Relaxed surfaces of TmI6Cu3 (P-31m)

Miller indices refer to the conventional cell with roughly a = 7.3 Å, c = 14.4 Å. A slab's termination, or an adsorbate's site, needn't be the most stable one. Unless it was free, the lattice is the bulk crystal's, which may come from another functional.

A (0001) slab (6 Cu, 12 I and 2 Tm atoms), relaxed in r2SCAN with the first 9 atoms held:
20
Lattice="7.2838 0 0 -3.6419 6.3079 0 0 0 26.2836" pbc="T T F"
Cu 4.861 0 10.233
Cu 1.211 2.098 10.233
Cu -2.431 4.21 10.233
I 2.429 0 11.4
I -1.215 2.104 11.4
I 2.427 4.204 11.4
I 4.798 0 15.108
I 1.243 2.153 15.108
I -2.399 4.155 15.108
I 4.853 0 7.649
I 1.215 2.105 7.649
I -2.427 4.203 7.649
Cu 2.423 0 8.818
Cu -1.211 2.098 8.818
Cu 2.431 4.21 8.818
Tm 3.642 2.103 16.869
Tm 0 4.205 16.869
I 2.489 0 18.634
I -1.244 2.156 18.634
I 2.397 4.152 18.634

A (2-1-11) slab (18 Cu, 36 I and 6 Tm atoms), relaxed in r2SCAN with the first 20 atoms held:
60
Lattice="12.6158 0 0 6.3079 15.1357 0 0 0 24.4535" pbc="T T F"
I 2.104 3.265 11.187
I 6.308 3.265 11.185
I 10.512 3.265 11.187
I 10.463 14.517 11.445
I 14.769 14.517 11.445
I 6.308 14.496 11.529
Cu 6.308 5.771 11.813
Cu 10.518 5.773 11.805
Cu 14.714 5.773 11.805
Tm 8.411 12.507 12.227
Tm 16.821 12.507 12.227
Cu 4.21 4.105 12.648
Cu 8.406 4.105 12.648
Cu 12.616 4.107 12.641
I 6.308 10.518 12.925
I 10.463 10.497 13.009
I 14.769 10.497 13.009
I 4.204 6.613 13.266
I 8.412 6.613 13.266
I 12.616 6.613 13.269
I 8.661 14.856 6.921
I 16.567 14.859 6.92
I 4.203 4.39 7.646
I 8.412 4.396 7.644
I 12.615 4.371 7.651
I 6.306 0.526 8.079
I 12.617 11.624 8.064
Tm 10.486 13.665 8.626
Tm 14.745 13.666 8.626
Cu 2.101 4.923 9.159
Cu 6.307 4.937 9.16
Cu 10.513 4.924 9.159
Cu 4.198 6.341 9.238
Cu 8.415 6.343 9.241
Cu 12.615 6.323 9.24
I 8.629 11.448 9.441
I 16.604 11.45 9.441
I 6.305 7.673 9.85
I 10.521 7.676 9.854
I 14.709 7.675 9.851
I 4.215 2.203 14.602
I 8.403 2.202 14.6
I 12.618 2.205 14.604
I 8.628 13.563 15.013
I 16.602 13.566 15.012
Cu 2.11 3.537 15.215
Cu 10.509 3.535 15.212
Cu 6.309 3.555 15.213
Cu 12.616 4.941 15.294
Cu 4.207 4.955 15.295
Cu 8.411 4.953 15.294
Tm 10.487 11.348 15.828
Tm 14.745 11.349 15.828
I 12.617 9.352 16.375
I 12.615 13.389 16.39
I 6.309 5.507 16.803
I 10.512 5.482 16.809
I 14.721 5.488 16.807
I 8.664 10.155 17.534
I 16.57 10.158 17.532

A (2-1-12) slab (24 Cu, 48 I and 8 Tm atoms), relaxed in r2SCAN with the first 26 atoms held:
80
Lattice="12.6158 0 0 0 16.3975 0 0 0 28.4286" pbc="T T F"
Cu 2.098 6.677 12.643
Cu 6.308 6.674 12.65
Cu 10.518 6.677 12.643
Cu 0 4.871 13.099
Cu 4.21 4.867 13.106
Cu 8.406 4.867 13.106
I 2.153 15.294 14.176
I 10.463 15.294 14.176
I 0 7.182 14.253
I 4.204 7.183 14.251
I 8.412 7.183 14.251
I 6.308 15.255 14.253
Tm 4.205 13.162 14.506
Tm 8.411 13.162 14.506
I 0 2.745 14.759
I 4.204 2.744 14.762
I 8.412 2.744 14.762
I 2.153 11.031 14.837
I 10.463 11.031 14.837
I 6.308 11.069 14.759
Cu 0 5.056 15.913
Cu 4.21 5.059 15.906
Cu 8.406 5.059 15.906
Cu 2.098 3.25 16.369
Cu 10.518 3.25 16.369
Cu 6.308 3.253 16.362
I 2.338 1.945 6.544
I 10.278 1.945 6.544
I 6.308 15.004 6.824
I 6.308 2.491 7.834
Tm 4.187 0.419 7.92
Tm 8.429 0.419 7.92
I 2.404 14.425 8.241
I 10.211 14.425 8.241
I 0 6.112 8.36
I 4.202 6.151 8.355
I 8.414 6.151 8.355
Cu 2.101 6.329 9.947
Cu 10.515 6.329 9.947
Cu 6.308 6.353 9.949
Cu 0 7.69 10.326
Cu 4.197 7.705 10.34
Cu 8.419 7.705 10.34
I 0 0.533 10.882
I 4.161 0.659 10.861
I 8.455 0.659 10.861
I 2.094 8.936 11.144
I 6.308 8.933 11.141
I 10.522 8.936 11.144
Tm 2.133 14.871 11.179
Tm 10.483 14.871 11.179
I 0 12.792 11.32
I 2.104 4.29 11.588
I 6.308 4.299 11.586
I 10.512 4.29 11.588
I 4.16 12.714 11.564
I 8.456 12.714 11.564
I 2.11 5.642 17.418
I 6.308 5.65 17.422
I 10.506 5.642 17.418
I 4.01 13.598 17.464
I 8.606 13.598 17.464
Tm 2.144 11.277 17.764
Tm 10.472 11.277 17.764
I 2.096 0.991 17.862
I 6.308 0.993 17.868
I 10.519 0.991 17.862
I 0 9.223 17.895
Cu 4.201 2.227 18.667
Cu 8.415 2.227 18.667
Cu 0 2.251 18.651
I 0 13.143 18.749
Cu 6.308 3.594 19.043
Cu 2.105 3.6 19.056
Cu 10.511 3.6 19.056
I 3.967 9.672 19.099
I 8.649 9.672 19.099
I 0 3.798 20.644
I 4.208 3.789 20.645
I 8.408 3.789 20.645

A (10-12) slab (18 Cu, 36 I and 6 Tm atoms), relaxed in r2SCAN with the first 20 atoms held:
60
Lattice="7.2838 0 0 0 19.3645 0 0 0 28.9075" pbc="T T F"
I 4.857 18.034 12.436
Cu 1.219 2 12.522
I 1.243 8.406 12.546
I 2.486 12.483 13.21
Cu 2.431 18.924 13.192
I 6.071 2.886 13.283
Tm 3.642 9.776 13.656
I 1.215 16.666 14.029
Cu 4.853 0.633 14.114
I 4.885 7.101 14.065
I 6.041 11.08 14.843
Cu 6.072 17.548 14.794
I 2.427 1.515 14.879
Tm 0 8.406 15.251
I 4.854 15.296 15.625
I 1.156 5.698 15.698
Cu 1.211 18.622 15.716
I 2.399 9.776 16.362
Cu 2.423 16.181 16.385
I 6.069 0.147 16.472
I 1.221 2.426 7.554
I 6.609 16.661 7.748
I 4.985 12.767 7.768
I 2.453 6.759 8.165
Cu 1.221 4.657 8.78
I 1.299 11.57 8.968
Tm 7.221 14.258 9.034
Cu 6.638 3.075 9.186
I 4.76 1.286 9.268
Cu 3.545 5.068 9.678
Cu 2.406 2.594 9.904
I 6.132 5.465 9.963
I 2.481 15.358 10.082
Tm 3.635 12.633 10.434
I 1.223 0.054 10.865
I 4.762 9.912 10.881
Cu 4.814 3.284 10.966
Cu 6.098 0.942 11.556
I 6.014 14.05 11.658
I 2.456 4.252 11.91
I 1.186 13.93 16.998
I 4.912 4.131 17.25
Cu 4.827 17.239 17.351
Cu 6.111 14.897 17.942
I 6.164 8.269 18.026
I 2.418 18.127 18.043
Tm 0.007 5.549 18.474
I 1.161 2.824 18.826
I 4.793 12.716 18.944
Cu 1.236 15.587 19.003
Cu 0.097 13.114 19.23
I 6.166 16.895 19.639
Cu 4.288 15.106 19.722
Tm 3.705 3.923 19.874
I 2.343 6.611 19.94
Cu 2.421 13.525 20.128
I 1.189 11.422 20.742
I 5.94 5.415 21.14
I 4.316 1.52 21.16
I 2.421 15.755 21.354
